Crystal record: Zr2MoSi2 (C2/m)

Zr2MoSi2 was derived from Zr2FeSi2 (C2/m; itself a constructed crystal) by replacing Fe by Mo.

r2SCAN: meta-GGA DFT, gave the structure
PBEsol: plane-wave DFT, relaxed for itself
MACE-MPA-0: machine-learned potential, relaxed for itself

Computing times, on virtual CPUs of a shared AMD EPYC server
Method | k-points | One run
r2SCAN | 9×9×4 | 79 s on 1 CPU
PBEsol | 9×9×4 | 53 s on 1 CPU
r2SCAN+rVV10 | 9×9×4 | 2 min on 2 CPUs
HSE03 | 9×9×4 | 42 s on 8 CPUs
MACE-MPA-0 | n/a | under 1 s on 1 CPU
One run is the wall time to compute the 10-atom cell from scratch, at fixed geometry with those k-points, plus any analysis of its bands, orbitals and charges, which differs between methods.

The density of states is a broadened average over interpolated bands, and can be 20% or more from the value at the Fermi level itself.

The crystal is monoclinic (C2/m). Its primitive cell in POSCAR format:
Zr2MoSi2
1.0
-2.5604 -1.8299 -4.8715
-2.5604 1.8299 -4.8715
9.9253 0 0.1865
Si Mo Zr
4 2 4
Direct
0.3773 0.3773 0.9362
0.6227 0.6227 0.0638
0.4836 0.4836 0.6117
0.5164 0.5164 0.3883
0.2879 0.2879 0.1295
0.7121 0.7121 0.8705
0.016 0.016 0.1857
0.984 0.984 0.8143
0.1921 0.1921 0.6109
0.8079 0.8079 0.3891

Property | r2SCAN | PBEsol | MACE-MPA-0
Formation energy (eV/atom) | −0.748 | −0.767 | −0.703
Volume per atom (Å³) | 17.52 | 17.14 | 17.62
Bulk modulus (GPa) | 158 | 162 | 168
Density of states at E_F (states/eV per atom) | 0.48 | 0.51 | n/a
Shear modulus (GPa) | 90 | 89 | 76
Debye temperature from elasticity (K) | 480 | 476 | 442
Highest phonon at Γ (cm⁻¹) | n/a | 498 | 472

It has no band gap in r2SCAN, and the states at the Fermi level are mainly Zr d and Mo d. It has none in HSE03 either.

At 0 K, PBEsol finds no imaginary vibration at the zone centre.